Relaxed structures from a DFT study of Al on Ga's site at the threading edge (a-type) dislocation in GaN (P63mc)

They can include metastable forms and reference structures, such as a clean host or a free molecule. Learned potentials proposed many of the starting structures, and made any amorphous part.

The defect in the dipole's cell (AlGa339N340, charge -1, net moment 1 μB), relaxed in r2SCAN:
680
Lattice="27.1054 0 -0.0001 1.511 27.6512 -0.0001 0 0 10.3674" pbc="T T T"
Ga 19.52 1.544 0
Ga 16.191 1.605 0.001
Ga 22.858 1.597 0.001
Ga 12.822 1.767 0.003
Ga 26.247 1.754 0.002
Ga 2.555 1.94 0.003
Ga 9.427 1.95 0.003
Ga 5.995 2.127 0
Ga 17.883 4.287 0
Ga 21.161 4.276 0
Ga 14.595 4.382 -0.001
Ga 4.121 4.739 0.004
Ga 7.867 4.756 0.004
Ga 19.522 7.011 0
Ga 22.718 7.035 -0.001
Ga 16.335 7.073 0
Ga 10.044 7.402 0
Ga 17.974 9.807 0.002
Ga 21.073 9.774 0.001
Ga 14.911 9.944 0.003
Ga 24.163 9.853 0.002
Ga 27.192 10.047 0.002
Ga 11.896 10.132 0.004
Ga 8.969 10.417 0
Ga 16.497 12.695 0
Ga 13.502 12.899 0.003
Ga 1.441 13.061 0
Ga 10.527 13.125 0.004
Ga 4.45 13.268 0.002
Ga 7.514 13.287 0.004
Ga 15.08 15.668 0.001
Ga 12.08 15.864 0.005
Ga 2.893 15.976 0.004
Ga 9.046 16.015 0.007
Ga 5.968 16.057 0.005
Ga 16.734 18.419 0.005
Ga 25.325 18.481 0.002
Ga 13.7 18.606 0.007
Ga 1.27 18.685 0.005
Ga 10.622 18.748 0.008
Ga 4.378 18.797 0.006
Ga 7.506 18.817 0.007
Ga 2.662 21.493 0.002
Ga 9.114 21.546 0.005
Ga 12.33 21.451 0.004
Ga 5.895 21.562 0.004
Ga 21.033 23.684 0.003
Ga 17.527 23.883 0.005
Ga 24.548 23.907 0.004
Ga 14.139 24.078 0.003
Ga 27.954 24.104 0.002
Ga 4.2 24.249 0.002
Ga 10.805 24.232 0.003
Ga 7.506 24.29 0.003
Ga 19.347 26.48 0
Ga 22.718 26.483 0
Ga 15.941 26.655 0.004
Ga 26.141 26.663 0.003
Ga 2.445 26.847 0.003
Ga 12.552 26.841 0.004
Ga 5.836 27 0.002
Ga 9.175 26.998 0.002
N 17.976 9.812 1.947
N 21.076 9.777 1.945
N 24.169 9.857 1.945
N 14.906 9.952 1.95
N 11.878 10.144 1.949
N 27.209 10.053 1.944
N 3.034 10.377 1.927
N 8.942 10.419 1.929
N 5.988 10.652 1.905
N 19.524 12.556 1.934
N 22.572 12.58 1.933
N 16.502 12.703 1.941
N 25.58 12.775 1.937
N 13.508 12.915 1.947
N 1.435 13.069 1.939
N 10.532 13.136 1.943
N 4.437 13.294 1.933
N 7.526 13.315 1.935
N 21.032 15.287 1.911
N 18.047 15.429 1.922
N 24.018 15.475 1.92
N 15.081 15.685 1.944
N 26.973 15.786 1.939
N 12.085 15.881 1.947
N 2.886 15.992 1.942
N 9.056 16.032 1.945
N 5.969 16.07 1.944
N 19.587 18.122 1.875
N 22.465 18.118 1.864
N 16.694 18.441 1.941
N 25.358 18.503 1.937
N 13.68 18.624 1.948
N 1.287 18.699 1.944
N 4.385 18.804 1.949
N 18.657 21.106 1.912
N 23.436 21.167 1.898
N 15.478 21.308 1.939
N 26.596 21.352 1.936
N 19.521 1.524 1.966
N 16.194 1.582 1.967
N 22.856 1.57 1.967
N 12.818 1.745 1.968
N 26.251 1.729 1.966
N 2.562 1.917 1.969
N 9.421 1.931 1.97
N 5.995 2.095 1.977
N 17.882 4.274 1.962
N 21.163 4.26 1.961
N 24.47 4.333 1.963
N 14.588 4.368 1.964
N 0.729 4.497 1.966
N 11.244 4.536 1.967
N 4.168 4.712 1.975
N 7.818 4.73 1.976
N 19.523 7.006 1.955
N 22.731 7.028 1.955
N 16.323 7.071 1.957
N 25.953 7.143 1.956
N 13.121 7.21 1.959
N 2.091 7.362 1.955
N 9.893 7.413 1.957
N 5.211 7.799 1.955
N 6.78 7.809 1.956
N 7.509 18.823 1.951
N 10.619 18.76 1.95
N 2.693 21.492 1.951
N 9.108 21.544 1.956
N 12.301 21.455 1.953
N 5.903 21.558 1.955
N 21.033 23.62 1.984
N 17.507 23.865 1.97
N 24.573 23.895 1.967
N 14.122 24.068 1.963
N 27.972 24.091 1.961
N 4.207 24.234 1.962
N 10.8 24.22 1.963
N 7.507 24.278 1.963
N 19.35 26.449 1.972
N 22.715 26.451 1.972
N 15.938 26.632 1.968
N 26.147 26.638 1.967
N 2.45 26.823 1.965
N 12.549 26.821 1.967
N 5.834 26.978 1.969
N 9.178 26.977 1.969
Ga 17.851 0.658 2.593
Ga 21.191 0.659 2.593
Ga 14.473 0.82 2.595
Ga 24.586 0.822 2.594
Ga 0.89 1.006 2.596
Ga 11.084 1.007 2.596
Ga 4.309 1.179 2.594
Ga 7.68 1.179 2.594
Ga 16.219 3.43 2.594
Ga 19.52 3.371 2.594
Ga 22.828 3.417 2.594
Ga 12.883 3.586 2.595
Ga 26.184 3.566 2.595
Ga 2.482 3.756 2.599
Ga 9.499 3.772 2.599
Ga 5.995 3.973 2.6
Ga 17.909 6.118 2.594
Ga 21.134 6.103 2.594
Ga 14.687 6.213 2.594
Ga 24.371 6.175 2.593
Ga 0.527 6.334 2.593
Ga 11.45 6.377 2.594
Ga 3.817 6.535 2.595
Ga 8.175 6.556 2.597
Ga 19.519 8.847 2.595
Ga 16.402 8.914 2.597
Ga 22.648 8.868 2.595
Ga 25.755 8.982 2.597
Ga 13.324 9.056 2.598
Ga 1.698 9.189 2.599
Ga 10.292 9.247 2.601
Ga 4.609 9.556 2.594
Ga 7.377 9.572 2.594
Ga 17.978 11.648 2.594
Ga 21.056 11.609 2.591
Ga 24.129 11.693 2.592
Ga 14.945 11.799 2.595
Ga 27.149 11.899 2.593
Ga 11.947 11.998 2.596
Ga 3.005 12.2 2.595
Ga 8.973 12.241 2.596
Ga 5.986 12.409 2.596
Ga 19.508 14.377 2.587
Ga 22.573 14.402 2.585
Ga 16.5 14.541 2.591
Ga 25.577 14.613 2.588
Ga 13.525 14.767 2.595
Ga 1.433 14.903 2.593
Ga 10.529 14.97 2.597
Ga 4.444 15.1 2.597
Ga 7.506 15.12 2.598
Ga 21.032 17.085 2.565
Ga 18.065 17.249 2.592
Ga 24 17.298 2.591
Ga 15.131 17.535 2.597
Ga 26.931 17.626 2.594
Ga 12.113 17.72 2.597
Ga 2.86 17.816 2.596
Ga 5.952 17.891 2.597
Ga 9.05 17.856 2.597
Al 19.745 19.808 2.639
Ga 22.225 19.884 2.633
Ga 16.961 20.271 2.605
Ga 25.096 20.326 2.595
Ga 1.13 20.525 2.586
Ga 13.844 20.458 2.589
Ga 4.315 20.632 2.591
Ga 10.683 20.591 2.592
Ga 7.503 20.653 2.593
Ga 19.155 22.875 2.604
Ga 22.919 22.913 2.6
Ga 15.747 23.119 2.592
Ga 26.334 23.159 2.589
Ga 2.572 23.318 2.59
Ga 12.423 23.284 2.592
Ga 5.868 23.39 2.592
Ga 9.14 23.377 2.593
Ga 21.031 25.519 2.593
Ga 17.599 25.7 2.592
Ga 24.477 25.722 2.592
Ga 14.2 25.899 2.593
Ga 27.892 25.917 2.593
Ga 4.171 26.071 2.593
Ga 7.506 26.119 2.593
Ga 10.833 26.059 2.593
N 19.594 19.759 4.395
N 22.449 19.802 4.444
N 17.912 6.121 4.548
N 21.127 6.108 4.547
N 14.71 6.212 4.547
N 24.347 6.179 4.546
N 0.447 6.325 4.543
N 11.533 6.364 4.545
N 3.562 6.494 4.524
N 8.437 6.514 4.526
N 19.516 8.837 4.539
N 16.403 8.9 4.541
N 22.642 8.858 4.538
N 13.338 9.036 4.54
N 25.74 8.966 4.537
N 1.663 9.165 4.534
N 10.332 9.222 4.537
N 4.539 9.539 4.506
N 7.453 9.556 4.507
N 17.967 11.625 4.533
N 21.055 11.589 4.53
N 24.139 11.67 4.531
N 14.93 11.77 4.537
N 27.163 11.872 4.533
N 11.939 11.974 4.54
N 3.005 12.191 4.526
N 8.977 12.232 4.529
N 5.989 12.37 4.516
N 19.497 14.345 4.517
N 22.587 14.368 4.515
N 16.471 14.5 4.528
N 25.608 14.574 4.525
N 13.507 14.74 4.539
N 1.451 14.885 4.532
N 10.517 14.954 4.537
N 4.456 15.08 4.531
N 7.499 15.1 4.533
N 21.033 17.036 4.479
N 18.02 17.182 4.512
N 24.044 17.235 4.51
N 15.111 17.51 4.538
N 26.95 17.606 4.533
N 12.098 17.703 4.542
N 2.873 17.802 4.538
N 9.041 17.844 4.541
N 5.953 17.882 4.54
N 16.872 20.282 4.545
N 25.183 20.342 4.536
N 1.168 20.527 4.541
N 13.802 20.456 4.545
N 4.326 20.635 4.545
N 10.665 20.59 4.547
N 7.5 20.655 4.547
N 17.847 0.685 4.561
N 21.195 0.687 4.561
N 14.469 0.853 4.558
N 24.588 0.859 4.557
N 0.891 1.042 4.56
N 11.081 1.038 4.56
N 4.315 1.215 4.565
N 7.674 1.214 4.565
N 16.219 3.448 4.555
N 19.519 3.388 4.555
N 22.827 3.438 4.555
N 12.889 3.604 4.556
N 26.177 3.588 4.555
N 2.471 3.773 4.563
N 9.512 3.786 4.564
N 5.996 4.034 4.576
N 19.157 22.929 4.569
N 22.915 22.963 4.565
N 15.737 23.154 4.56
N 26.343 23.199 4.557
N 2.578 23.344 4.555
N 12.415 23.305 4.557
N 5.869 23.408 4.554
N 9.137 23.394 4.555
N 21.032 25.551 4.569
N 17.592 25.744 4.559
N 24.481 25.767 4.558
N 14.193 25.936 4.558
N 27.898 25.96 4.556
N 4.177 26.104 4.559
N 7.505 26.144 4.558
N 10.826 26.089 4.559
Ga 4.884 7.717 5.09
Ga 7.11 7.732 5.091
Ga 19.52 1.542 5.184
Ga 16.192 1.603 5.184
Ga 22.857 1.595 5.184
Ga 12.82 1.769 5.186
Ga 26.248 1.757 5.185
Ga 2.557 1.943 5.186
Ga 9.425 1.952 5.186
Ga 5.995 2.129 5.184
Ga 17.883 4.286 5.184
Ga 21.16 4.275 5.183
Ga 14.595 4.381 5.182
Ga 24.462 4.351 5.182
Ga 0.709 4.511 5.181
Ga 11.264 4.545 5.181
Ga 4.122 4.74 5.187
Ga 7.867 4.757 5.188
Ga 19.522 7.01 5.184
Ga 22.717 7.034 5.183
Ga 16.335 7.072 5.183
Ga 25.908 7.145 5.181
Ga 13.168 7.207 5.182
Ga 1.945 7.353 5.182
Ga 10.043 7.402 5.183
Ga 17.974 9.805 5.186
Ga 21.073 9.773 5.185
Ga 14.909 9.939 5.187
Ga 24.163 9.851 5.185
Ga 27.194 10.042 5.186
Ga 11.896 10.13 5.187
Ga 3.011 10.377 5.182
Ga 8.969 10.416 5.184
Ga 5.989 10.576 5.172
Ga 19.519 12.546 5.182
Ga 22.576 12.57 5.182
Ga 16.49 12.682 5.185
Ga 25.592 12.757 5.183
Ga 13.5 12.896 5.185
Ga 1.442 13.059 5.183
Ga 10.526 13.124 5.187
Ga 4.45 13.267 5.186
Ga 7.514 13.286 5.187
Ga 21.036 15.279 5.167
Ga 18.031 15.4 5.182
Ga 24.035 15.449 5.179
Ga 15.074 15.665 5.181
Ga 26.981 15.771 5.179
Ga 12.076 15.863 5.188
Ga 2.896 15.974 5.187
Ga 9.045 16.014 5.19
Ga 5.969 16.056 5.189
Ga 19.593 18.097 5.157
Ga 22.455 18.115 5.157
Ga 16.71 18.428 5.163
Ga 25.343 18.494 5.161
Ga 13.679 18.61 5.187
Ga 1.287 18.689 5.185
Ga 10.613 18.749 5.19
Ga 4.385 18.798 5.189
Ga 7.505 18.817 5.19
Ga 18.625 21.087 5.161
Ga 23.444 21.138 5.165
Ga 15.436 21.316 5.198
Ga 26.632 21.365 5.192
Ga 2.705 21.501 5.187
Ga 9.102 21.549 5.189
Ga 12.284 21.459 5.189
Ga 5.904 21.565 5.188
Ga 21.032 23.646 5.188
Ga 17.506 23.895 5.186
Ga 24.571 23.924 5.185
Ga 14.12 24.097 5.187
Ga 27.972 24.123 5.186
Ga 10.797 24.239 5.187
Ga 4.208 24.256 5.186
Ga 7.506 24.295 5.187
Ga 19.346 26.472 5.182
Ga 22.718 26.476 5.182
Ga 15.937 26.661 5.187
Ga 26.146 26.671 5.186
Ga 12.547 26.849 5.187
Ga 2.45 26.855 5.187
Ga 5.837 27.004 5.186
Ga 9.173 27.002 5.186
N 19.521 1.525 7.149
N 17.882 4.274 7.146
N 21.163 4.261 7.145
N 24.47 4.334 7.146
N 14.588 4.369 7.148
N 0.73 4.498 7.15
N 19.523 7.006 7.139
N 22.732 7.028 7.139
N 16.323 7.071 7.141
N 25.953 7.143 7.14
N 13.121 7.21 7.143
N 2.092 7.361 7.139
N 9.893 7.413 7.141
N 5.211 7.798 7.139
N 6.78 7.809 7.14
N 17.976 9.812 7.131
N 21.076 9.776 7.129
N 24.169 9.856 7.129
N 14.905 9.95 7.134
N 11.877 10.144 7.133
N 27.21 10.052 7.129
N 3.035 10.377 7.111
N 8.942 10.418 7.113
N 5.988 10.651 7.089
N 19.524 12.557 7.118
N 22.572 12.579 7.116
N 16.499 12.699 7.126
N 25.583 12.771 7.123
N 13.507 12.914 7.131
N 1.436 13.067 7.122
N 10.531 13.135 7.127
N 4.438 13.294 7.117
N 7.526 13.314 7.119
N 21.035 15.289 7.089
N 18.04 15.421 7.116
N 24.026 15.466 7.112
N 15.078 15.683 7.127
N 26.976 15.783 7.122
N 12.083 15.88 7.13
N 2.888 15.991 7.125
N 9.056 16.032 7.129
N 5.97 16.069 7.128
N 19.569 18.1 7.079
N 22.487 18.117 7.078
N 16.681 18.441 7.113
N 25.373 18.501 7.108
N 13.672 18.625 7.132
N 1.295 18.7 7.128
N 4.388 18.805 7.133
N 7.509 18.824 7.135
N 10.615 18.76 7.134
N 18.542 21.153 7.111
N 23.513 21.181 7.114
N 26.622 21.356 7.145
N 2.702 21.494 7.14
N 9.105 21.545 7.142
N 12.291 21.457 7.143
N 5.905 21.559 7.141
N 14.118 24.073 7.148
N 27.975 24.095 7.146
N 4.208 24.235 7.147
N 10.798 24.221 7.148
N 7.507 24.279 7.148
N 16.193 1.583 7.151
N 22.856 1.571 7.15
N 12.817 1.748 7.151
N 26.252 1.73 7.15
N 2.562 1.918 7.154
N 9.42 1.932 7.154
N 5.995 2.096 7.161
N 11.243 4.536 7.151
N 4.168 4.712 7.159
N 7.818 4.731 7.16
N 15.448 21.312 7.152
N 21.031 23.623 7.162
N 17.494 23.886 7.153
N 24.579 23.906 7.15
N 19.349 26.451 7.155
N 22.716 26.452 7.154
N 15.934 26.638 7.152
N 26.148 26.641 7.151
N 2.451 26.825 7.15
N 12.547 26.823 7.151
N 5.834 26.978 7.153
N 9.177 26.978 7.153
Ga 19.909 19.94 7.603
Ga 22.149 19.96 7.595
Ga 21.034 17.093 7.733
Ga 17.851 0.661 7.776
Ga 21.191 0.66 7.775
Ga 14.472 0.824 7.779
Ga 24.586 0.824 7.779
Ga 0.89 1.007 7.78
Ga 11.083 1.008 7.781
Ga 4.309 1.179 7.778
Ga 7.679 1.18 7.778
Ga 16.219 3.431 7.777
Ga 19.52 3.372 7.777
Ga 22.828 3.417 7.777
Ga 12.882 3.587 7.779
Ga 26.184 3.567 7.779
Ga 2.482 3.756 7.783
Ga 9.499 3.773 7.784
Ga 5.995 3.973 7.784
Ga 17.909 6.118 7.778
Ga 21.134 6.103 7.777
Ga 14.687 6.213 7.778
Ga 24.371 6.175 7.777
Ga 0.527 6.334 7.777
Ga 11.45 6.377 7.778
Ga 3.817 6.535 7.779
Ga 8.175 6.556 7.781
Ga 19.519 8.847 7.779
Ga 16.402 8.914 7.781
Ga 22.648 8.868 7.779
Ga 25.755 8.981 7.781
Ga 13.324 9.055 7.782
Ga 1.699 9.188 7.783
Ga 10.291 9.247 7.784
Ga 4.61 9.556 7.777
Ga 7.377 9.572 7.778
Ga 17.979 11.648 7.777
Ga 21.056 11.609 7.774
Ga 24.129 11.692 7.776
Ga 14.944 11.797 7.78
Ga 27.151 11.897 7.777
Ga 11.946 11.998 7.78
Ga 3.005 12.2 7.778
Ga 8.972 12.241 7.78
Ga 5.987 12.408 7.78
Ga 19.512 14.38 7.766
Ga 22.572 14.403 7.765
Ga 16.496 14.537 7.775
Ga 25.583 14.608 7.773
Ga 13.523 14.766 7.777
Ga 1.436 14.902 7.775
Ga 10.528 14.969 7.78
Ga 4.445 15.099 7.781
Ga 7.506 15.12 7.782
Ga 18.052 17.252 7.755
Ga 24.017 17.296 7.752
Ga 15.127 17.535 7.77
Ga 26.937 17.625 7.768
Ga 12.11 17.719 7.779
Ga 2.864 17.815 7.779
Ga 5.953 17.891 7.781
Ga 9.049 17.856 7.781
Ga 16.952 20.262 7.77
Ga 25.113 20.315 7.769
Ga 1.142 20.522 7.779
Ga 13.832 20.455 7.782
Ga 4.318 20.631 7.779
Ga 10.678 20.59 7.78
Ga 7.503 20.652 7.78
Ga 19.143 22.894 7.764
Ga 22.923 22.919 7.765
Ga 15.746 23.124 7.773
Ga 26.334 23.163 7.771
Ga 2.573 23.319 7.775
Ga 12.422 23.285 7.776
Ga 5.868 23.391 7.777
Ga 9.14 23.378 7.777
Ga 21.031 25.523 7.768
Ga 17.595 25.711 7.777
Ga 24.478 25.727 7.777
Ga 14.199 25.901 7.779
Ga 27.893 25.919 7.778
Ga 4.172 26.071 7.778
Ga 7.506 26.12 7.778
Ga 10.833 26.06 7.778
N 17.846 0.69 9.744
N 21.196 0.691 9.744
N 14.471 0.848 9.743
N 24.586 0.853 9.742
N 0.889 1.036 9.744
N 11.084 1.033 9.745
N 4.314 1.212 9.749
N 7.675 1.211 9.749
N 16.218 3.449 9.739
N 19.519 3.39 9.739
N 22.828 3.438 9.738
N 12.889 3.602 9.74
N 26.177 3.586 9.739
N 2.47 3.771 9.747
N 9.512 3.784 9.748
N 17.912 6.122 9.732
N 21.127 6.109 9.731
N 14.71 6.213 9.731
N 24.347 6.18 9.73
N 0.447 6.325 9.727
N 11.534 6.364 9.729
N 3.561 6.494 9.708
N 8.437 6.513 9.71
N 19.515 8.839 9.723
N 16.403 8.902 9.724
N 22.643 8.86 9.722
N 13.341 9.039 9.724
N 25.74 8.968 9.721
N 1.662 9.168 9.718
N 10.332 9.223 9.721
N 4.538 9.54 9.69
N 7.453 9.556 9.691
N 17.967 11.628 9.716
N 21.056 11.592 9.714
N 24.139 11.672 9.714
N 14.936 11.779 9.722
N 27.158 11.88 9.718
N 11.941 11.976 9.723
N 3.003 12.193 9.71
N 8.978 12.234 9.713
N 5.988 12.371 9.7
N 19.499 14.347 9.699
N 22.587 14.369 9.698
N 16.489 14.524 9.714
N 25.592 14.596 9.711
N 13.514 14.745 9.722
N 1.445 14.889 9.715
N 10.521 14.956 9.721
N 4.453 15.082 9.715
N 7.499 15.102 9.717
N 21.037 17.009 9.653
N 18.078 17.246 9.689
N 23.996 17.29 9.684
N 15.142 17.518 9.719
N 26.925 17.612 9.715
N 12.114 17.707 9.727
N 2.86 17.806 9.722
N 9.046 17.847 9.726
N 5.95 17.884 9.724
N 20.249 19.861 9.676
N 21.818 19.874 9.672
N 17.118 20.251 9.729
N 24.953 20.306 9.724
N 13.887 20.451 9.738
N 28.195 20.522 9.734
N 4.302 20.635 9.733
N 10.693 20.59 9.735
N 7.502 20.655 9.733
N 19.203 22.934 9.74
N 22.865 22.96 9.737
N 15.772 23.135 9.742
N 26.309 23.178 9.738
N 2.564 23.336 9.738
N 12.43 23.298 9.74
N 5.865 23.405 9.738
N 9.141 23.39 9.739
N 21.032 25.57 9.749
N 17.601 25.735 9.746
N 24.472 25.755 9.744
N 14.202 25.923 9.744
N 27.889 25.946 9.742
N 4.174 26.098 9.743
N 7.505 26.14 9.742
N 10.83 26.083 9.744
N 5.996 4.032 9.76
Ga 4.884 7.717 10.274
Ga 7.11 7.732 10.275
Ga 19.653 18.103 10.329
Ga 22.41 18.122 10.325
Ga 23.202 21.122 10.349
Ga 24.463 4.351 10.366
Ga 0.708 4.511 10.364
Ga 11.265 4.545 10.365
Ga 25.908 7.147 10.365
Ga 13.168 7.209 10.366
Ga 1.944 7.354 10.366
Ga 3.01 10.378 10.366
Ga 5.989 10.577 10.356
Ga 19.518 12.547 10.366
Ga 22.578 12.57 10.365
Ga 25.586 12.769 10.366
Ga 21.037 15.263 10.357
Ga 18.054 15.428 10.358
Ga 24.015 15.475 10.358
Ga 26.977 15.773 10.366
Ga 18.863 21.096 10.356
Ga 15.568 21.288 10.362
Ga 26.508 21.336 10.361
